Relaxed surfaces of Sc2MnNi3 (P63/mmc)

Miller indices refer to the conventional cell with roughly a = 5.0 Å, c = 7.9 Å. A slab's termination, or an adsorbate's site, needn't be the most stable one. Unless it was free, the lattice is the bulk crystal's, which may come from another functional.

A (10-10) slab (6 Mn, 18 Ni and 12 Sc atoms, net moment 21.8 μB), relaxed in r2SCAN:
36
Lattice="4.993 0 0 0 7.8914 0 0 0 26.5119" pbc="T T F"
Sc 0 4.331 7.447
Sc 0 7.506 7.447
Ni 2.496 5.919 7.522
Ni 1.155 1.973 8.389
Ni 3.838 1.973 8.389
Mn 2.496 3.948 8.878
Mn 2.496 7.889 8.878
Ni 1.199 5.919 9.629
Ni 3.794 5.919 9.629
Sc 0 0.485 10.367
Sc 0 3.461 10.367
Ni 2.496 1.973 10.467
Sc 2.496 4.447 11.795
Ni 0 5.919 11.753
Sc 2.496 7.39 11.795
Ni 1.287 1.973 12.552
Ni 3.706 1.973 12.552
Mn 0 0 13.256
Mn 0 3.946 13.256
Ni 1.287 5.919 13.96
Ni 3.706 5.919 13.96
Sc 2.496 0.501 14.717
Sc 2.496 3.444 14.717
Ni 0 1.973 14.759
Ni 2.496 5.919 16.045
Sc 0 4.43 16.145
Sc 0 7.407 16.145
Ni 1.199 1.973 16.883
Ni 3.794 1.973 16.883
Mn 2.496 0.002 17.634
Mn 2.496 3.944 17.634
Ni 1.155 5.919 18.123
Ni 3.838 5.919 18.123
Ni 2.496 1.973 18.99
Sc 0 0.385 19.065
Sc 0 3.56 19.065

A (10-12) slab (8 Mn, 24 Ni and 16 Sc atoms, net moment 29.2 μB), relaxed in r2SCAN:
48
Lattice="4.993 0 0 0 11.7074 0 0 0 26.3305" pbc="T T F"
Sc 0 3.007 7.672
Ni 1.214 0.377 8.134
Ni 3.779 0.377 8.134
Sc 2.496 9.518 8.184
Ni 0 5.619 8.602
Mn 0 8.006 8.683
Mn 2.496 2.214 8.871
Sc 2.496 6.224 9.1
Ni 0 10.382 9.232
Ni 1.195 3.973 9.865
Ni 3.798 3.973 9.865
Sc 0 1.401 10.212
Sc 2.496 11.384 10.389
Ni 1.306 8.742 10.657
Ni 3.687 8.742 10.657
Sc 0 6.267 11.063
Ni 2.496 2.373 11.331
Mn 2.496 4.851 11.74
Mn 0 10.563 11.694
Ni 2.496 7.268 12.154
Sc 0 3.43 12.34
Ni 1.283 0.746 12.667
Ni 3.71 0.746 12.667
Sc 2.496 9.904 13.039
Sc 0 8.178 13.291
Ni 1.214 5.63 13.663
Ni 3.779 5.63 13.663
Sc 2.496 2.945 13.991
Ni 0 10.815 14.177
Mn 0 1.524 14.591
Mn 2.496 7.52 14.636
Ni 0 4.003 14.999
Sc 2.496 0.108 15.268
Ni 1.19 9.34 15.673
Ni 3.803 9.34 15.673
Sc 0 6.699 15.941
Sc 2.496 4.974 16.119
Ni 1.302 2.403 16.465
Ni 3.691 2.403 16.465
Ni 2.496 7.701 17.099
Sc 0 0.151 17.23
Mn 0 4.161 17.46
Mn 2.496 10.077 17.648
Ni 2.496 0.757 17.728
Sc 0 8.565 18.146
Ni 1.283 5.999 18.196
Ni 3.71 5.999 18.196
Sc 2.496 3.368 18.658

A (0001) slab (4 Mn, 12 Ni and 8 Sc atoms, net moment 14.5 μB), relaxed in r2SCAN with the first 8 atoms held:
24
Lattice="4.993 0 0 -2.4965 4.324 0 0 0 29.2132" pbc="T T F"
Sc 2.496 1.441 12.865
Mn 0 0 13.369
Sc 0 2.883 13.872
Ni 1.283 0.741 15.341
Ni 3.71 0.741 15.341
Ni 2.496 2.842 15.341
Sc 0 2.883 16.811
Mn 0 0 17.314
Ni 1.274 0.735 7.651
Ni 3.719 0.735 7.651
Ni 2.496 2.853 7.651
Sc 0 2.883 8.638
Mn 0 0 9.52
Sc 2.496 1.441 9.901
Ni 0 1.5 11.422
Ni -1.198 3.574 11.422
Ni 1.198 3.574 11.422
Sc 2.496 1.441 17.779
Ni 0 1.482 19.296
Ni -1.213 3.583 19.296
Ni 1.213 3.583 19.296
Sc 2.496 1.441 20.656
Mn 0 0 21.256
Sc 0 2.883 21.794

A (10-11) slab (6 Mn, 18 Ni and 12 Sc atoms, net moment 22.3 μB), relaxed in r2SCAN with the first 12 atoms held:
36
Lattice="4.993 0 0 2.4965 8.9984 0 0 0 25.6442" pbc="T T F"
Sc 2.496 6.669 11.242
Ni 2.496 3.825 11.281
Mn 2.496 1.382 11.632
Sc 4.993 5.094 12.022
Ni 4.993 7.939 11.984
Sc 4.993 0.248 12.654
Ni 1.213 2.757 13.23
Ni 3.78 2.757 13.23
Mn 2.496 4.843 13.528
Ni 3.78 6.929 13.827
Ni 6.206 6.929 13.827
Sc 2.496 0.439 14.402
Mn 4.993 3.582 7.723
Ni 4.993 6.156 7.653
Sc 4.993 8.823 7.652
Sc 2.496 6.649 8.075
Ni 4.993 1.177 8.325
Sc 2.496 2.545 8.874
Ni 3.745 4.843 9.486
Ni 6.241 4.843 9.486
Mn 4.993 6.966 9.782
Ni 1.206 0.029 10.025
Ni 3.787 0.029 10.025
Sc 4.993 2.517 10.59
Sc 4.993 4.512 15.038
Ni 4.993 1.758 15.132
Mn 2.496 8.294 15.387
Ni 2.496 5.892 15.741
Sc 2.496 3.008 16.018
Sc 4.993 7.129 16.336
Ni 1.316 0.546 16.923
Ni 3.677 0.546 16.923
Ni 3.796 4.922 17.424
Ni 6.19 4.922 17.424
Mn 4.993 2.633 17.538
Sc 2.496 7.439 18.072

A (11-22) slab (10 Mn, 30 Ni and 20 Sc atoms, net moment 38.4 μB), relaxed in r2SCAN:
60
Lattice="8.6481 0 0 0 9.3383 0 0 0 25.4484" pbc="T T F"
Ni 2.861 0.334 7.831
Sc 7.17 1.001 8.086
Sc 5.76 6.156 8.228
Mn 4.368 2.149 8.422
Mn 8.623 6.739 8.425
Ni 3.495 4.52 8.638
Ni 0.771 9.119 8.606
Sc 1.401 2.467 8.725
Ni 7.913 4.465 8.745
Ni 4.994 9.064 8.676
Sc 2.882 7.128 8.782
Ni 5.829 3.721 9.59
Ni 7.151 8.301 9.591
Sc 2.883 0.294 10.366
Sc 1.45 4.928 10.38
Mn 8.626 0.676 10.632
Ni 3.569 2.991 10.624
Ni 7.906 2.985 10.561
Mn 4.346 5.355 10.627
Ni 0.751 7.638 10.633
Ni 5.07 7.657 10.599
Sc 5.784 1.129 10.847
Sc 7.222 5.78 10.877
Ni 1.473 2.337 11.645
Ni 2.85 6.995 11.673
Sc 5.76 3.588 12.461
Sc 7.204 8.267 12.471
Ni 3.579 1.689 12.681
Mn 0 3.999 12.724
Ni 0.746 6.343 12.693
Mn 4.324 8.668 12.724
Ni 7.902 1.655 12.755
Ni 5.069 6.309 12.767
Sc 2.889 4.41 12.988
Sc 1.444 9.069 12.977
Ni 5.798 1.003 13.775
Ni 7.175 5.661 13.803
Sc 1.426 2.219 14.571
Sc 2.864 6.869 14.601
Ni 3.578 0.341 14.85
Ni 7.897 0.36 14.815
Mn 4.303 2.643 14.822
Ni 5.079 5.007 14.824
Mn 0.022 7.322 14.817
Ni 0.742 5.013 14.887
Sc 7.198 3.07 15.068
Sc 5.765 7.704 15.082
Ni 2.819 4.277 15.859
Ni 1.497 9.035 15.857
Sc 5.766 0.87 16.667
Ni 0.735 3.534 16.704
Sc 7.248 5.532 16.723
Ni 5.153 3.478 16.81
Ni 7.877 8.218 16.842
Ni 3.655 8.273 16.772
Mn 0.025 1.259 17.023
Mn 4.28 5.849 17.026
Sc 2.888 1.843 17.22
Sc 1.478 6.997 17.362
Ni 5.787 7.664 17.617

A (10-13) slab (10 Mn, 30 Ni and 20 Sc atoms, net moment 36 μB), relaxed in r2SCAN with the first 19 atoms held:
60
Lattice="4.993 0 0 2.4965 15.1839 0 0 0 25.9281" pbc="T T F"
Ni 3.71 13.148 10.998
Ni 6.276 13.148 10.998
Sc 2.496 0.558 11.14
Ni 4.993 4.342 11.736
Mn 2.496 7.796 11.945
Ni 4.993 11.249 12.153
Sc 2.496 15.033 12.749
Ni 1.283 2.443 12.892
Ni 3.71 2.443 12.892
Sc 2.496 5.071 13.013
Sc 4.993 6.826 13.124
Mn 4.993 13.54 13.068
Ni 3.78 9.454 13.245
Ni 6.206 9.454 13.245
Sc 2.496 12.047 13.387
Ni 2.496 0.648 13.984
Mn 4.993 4.101 14.192
Ni 2.496 7.555 14.4
Sc 4.993 11.339 14.996
Mn 4.993 0.168 7.432
Ni 2.496 3.439 7.958
Sc 4.993 7.285 8.285
Sc 2.496 12.225 8.318
Mn 2.496 5.749 8.547
Sc 4.993 3.997 8.647
Ni 3.73 9.793 8.682
Ni 6.256 9.793 8.682
Sc 4.993 14.254 8.664
Ni 1.322 1.601 8.881
Ni 3.671 1.601 8.881
Ni 2.496 7.978 9.501
Mn 4.993 11.558 9.685
Ni 2.496 14.913 9.888
Sc 2.496 3.586 10.485
Ni 1.194 6.125 10.619
Ni 3.799 6.125 10.619
Sc 4.993 8.774 10.799
Mn 4.993 2.056 10.85
Sc 2.496 10.556 10.876
Sc 4.993 1.364 15.235
Ni 3.711 13.904 15.174
Ni 6.275 13.904 15.174
Sc 2.496 3.12 15.344
Mn 2.496 9.835 15.262
Ni 1.301 5.772 15.523
Ni 3.692 5.772 15.523
Sc 4.993 8.329 15.649
Ni 2.496 12.16 16.334
Mn 2.496 0.313 16.456
Ni 4.993 3.916 16.634
Ni 3.782 10.292 17.201
Ni 6.204 10.292 17.201
Ni 1.231 2.087 17.442
Ni 3.762 2.087 17.442
Sc 2.496 7.821 17.44
Sc 4.993 12.707 17.488
Mn 4.993 6.14 17.596
Sc 2.496 14.795 17.637
Sc 2.496 4.583 17.864
Ni 4.993 8.463 18.154

A (20-23) slab (14 Mn, 42 Ni and 28 Sc atoms, net moment 51.9 μB), relaxed in r2SCAN with the first 36 atoms held:
84
Lattice="4.993 0 0 2.4965 20.4297 0 0 0 27.0348" pbc="T T F"
Ni 3.71 14.187 11.234
Ni 6.276 14.187 11.234
Ni 2.496 3.934 11.281
Mn 2.496 6.399 11.388
Ni 2.496 8.864 11.496
Ni 3.78 19.04 11.543
Ni 6.206 19.04 11.543
Sc 2.496 11.666 11.986
Mn 4.993 0.605 12.224
Sc 4.993 5.095 12.182
Sc 2.496 16.545 12.265
Sc 4.993 9.974 12.461
Ni 1.283 2.6 12.904
Ni 3.71 2.6 12.904
Ni 4.993 12.776 12.951
Mn 4.993 15.241 13.059
Ni 1.213 7.453 13.214
Ni 3.78 7.453 13.214
Ni 4.993 17.706 13.167
Sc 2.496 0.079 13.657
Sc 2.496 4.957 13.935
Mn 2.496 9.447 13.894
Sc 2.496 13.937 13.853
Sc 2.496 18.816 14.131
Ni 4.993 1.188 14.621
Ni 3.78 11.442 14.574
Ni 6.206 11.442 14.574
Mn 4.993 3.653 14.729
Ni 4.993 6.119 14.837
Ni 3.71 16.295 14.884
Ni 6.276 16.295 14.884
Sc 4.993 8.921 15.327
Sc 2.496 2.349 15.523
Sc 4.993 13.8 15.605
Mn 4.993 18.289 15.564
Sc 2.496 7.228 15.801
Sc 4.993 4.196 7.624
Mn 4.993 9.361 8.001
Ni 4.993 6.923 8.243
Ni 4.993 11.86 8.347
Ni 1.214 1.471 8.463
Ni 3.779 1.471 8.463
Sc 2.496 7.56 8.657
Sc 4.993 14.433 8.8
Sc 4.993 19.457 8.835
Mn 2.496 3.427 8.88
Sc 2.496 12.29 8.883
Ni 1.206 5.342 9.619
Ni 3.787 5.342 9.619
Mn 2.496 17.961 9.637
Ni 2.496 15.53 9.73
Ni 2.496 20.403 9.838
Ni 1.286 10.187 9.928
Ni 3.707 10.187 9.928
Sc 4.993 2.835 10.311
Sc 4.993 7.749 10.565
Mn 4.993 12.193 10.596
Sc 4.993 16.768 10.605
Sc 2.496 1.155 10.807
Ni 2.496 10.035 16.284
Ni 3.695 20.319 16.262
Ni 6.291 20.319 16.262
Mn 2.496 12.447 16.375
Ni 1.307 4.783 16.501
Ni 3.686 4.783 16.501
Ni 2.496 14.909 16.537
Sc 2.496 17.637 16.974
Sc 4.993 11.157 17.125
Mn 4.993 6.67 17.25
Sc 4.993 2.626 17.497
Sc 4.993 15.961 17.62
Ni 1.249 8.653 17.798
Ni 3.744 8.653 17.798
Ni 2.496 3.321 17.924
Ni 4.993 18.931 17.917
Mn 2.496 0.948 18.099
Ni 3.809 13.378 18.099
Ni 6.177 13.378 18.099
Sc 2.496 6.208 18.571
Sc 2.496 19.952 18.748
Sc 2.496 10.939 18.841
Mn 2.496 15.311 19.049
Ni 3.722 17.504 19.248
Ni 6.264 17.504 19.248
